Relaxed structures: Fm-3m CaS(100) on Amm2 KNbO3(100)

2 cells of CaS(100) on 2 of KNbO3(100), with [010] along [010]; the film is strained by +0.3% and +0.0% in the plane and +0.2% along its normal. The learned potential PET-MAD placed the film on the substrate, for up to three pairs of terminations. DFT then relaxed up to 6 Å on each side of the interface, with the rest of the substrate held and the rest of the film rigid, and the same atoms of each slab alone.

The interface (14 Ca, 10 K, 10 Nb, 30 O and 14 S atoms), relaxed in r2SCAN+rVV10:
78
Lattice="-4.0121 4.025 0 -4.038 -4.025 0 0 0 53.76" pbc="T T F"
K -3.964 0.061 6.963
O -5.939 2.098 7.061
Nb -2.054 -2.048 8.815
O -4.005 -1.91 8.935
O -5.933 0.022 8.939
O -1.949 0.147 8.955
O -3.867 2.069 8.955
Nb -2.005 2.011 9.227
K -8.046 0.001 11.022
K -4.016 0.008 11.049
O -5.977 -1.949 11.068
O -5.964 2.078 11.126
Nb -2.086 -2.08 13.069
O -3.967 -1.966 13.069
O -5.991 0.064 13.069
O -1.966 0.064 13.069
Nb -2.074 1.945 13.069
O -3.954 2.059 13.069
O -5.982 -1.951 15.051
O -1.957 -1.951 15.051
K -4.038 -0.013 15.051
K -0.013 -0.013 15.051
Nb -2.086 -2.08 17.034
O -3.967 -1.966 17.034
O -5.991 0.064 17.034
O -1.966 0.064 17.034
Nb -2.074 1.945 17.034
O -3.954 2.059 17.034
O -5.982 -1.951 19.017
O -1.957 -1.951 19.017
K -4.038 -0.013 19.017
K -0.013 -0.013 19.017
Nb -2.086 -2.08 21
O -3.967 -1.966 21
O -5.991 0.064 21
O -1.966 0.064 21
Nb -2.074 1.945 21
O -3.954 2.059 21
K -4.034 -4.021 23.007
O -1.96 -1.954 22.998
O -5.981 -1.949 22.965
K -4.026 -0.001 23.043
Nb -2.023 -2.017 24.835
O -3.891 -1.948 25.087
O -1.914 0.032 25.093
O -5.972 0.14 25.087
O -3.986 2.111 25.093
Nb -2.042 1.976 25.224
K -3.978 -3.966 26.91
O -5.972 -1.941 27.012
Ca -5.951 -1.922 29.526
S -3.932 0.09 29.663
S -7.958 0.089 29.818
Ca -5.941 2.1 29.942
S -5.953 -1.924 32.55
Ca -7.959 0.088 32.617
Ca -3.934 0.089 32.555
S -5.94 2.101 32.633
Ca -5.954 -1.924 35.426
S -7.96 0.088 35.426
S -3.934 0.088 35.426
Ca -5.941 2.101 35.426
S -5.954 -1.924 38.274
Ca -7.96 0.088 38.274
Ca -3.934 0.088 38.274
S -5.941 2.101 38.274
Ca -5.954 -1.924 41.121
S -7.96 0.088 41.121
S -3.934 0.088 41.121
Ca -5.941 2.101 41.121
S -5.953 -1.925 43.943
S -5.94 2.1 43.943
Ca -7.957 0.087 43.977
Ca -3.932 0.087 43.977
Ca -5.95 -1.927 46.734
Ca -5.937 2.098 46.734
S -7.956 0.086 46.816
S -3.931 0.086 46.816

The strained slab of Fm-3m CaS(100) alone (14 Ca and 14 S atoms), relaxed in r2SCAN+rVV10:
28
Lattice="-4.0121 4.025 0 -4.038 -4.025 0 0 0 30.24" pbc="T T F"
S -7.963 0.083 6.577
S -3.938 0.083 6.577
Ca -5.956 -1.929 6.671
Ca -5.944 2.095 6.671
S -5.957 -1.929 9.447
Ca -7.963 0.084 9.425
Ca -3.938 0.084 9.425
S -5.944 2.096 9.447
Ca -5.957 -1.927 12.274
S -7.963 0.085 12.274
S -3.938 0.085 12.274
Ca -5.944 2.098 12.274
S -5.957 -1.927 15.122
Ca -7.963 0.085 15.122
Ca -3.938 0.085 15.122
S -5.944 2.098 15.122
Ca -5.957 -1.927 17.97
S -7.963 0.085 17.97
S -3.938 0.085 17.97
Ca -5.944 2.098 17.97
S -5.957 -1.928 20.791
Ca -7.961 0.084 20.826
Ca -3.936 0.084 20.826
S -5.944 2.097 20.791
Ca -5.954 -1.93 23.582
Ca -5.941 2.095 23.582
S -7.96 0.083 23.664
S -3.935 0.083 23.664
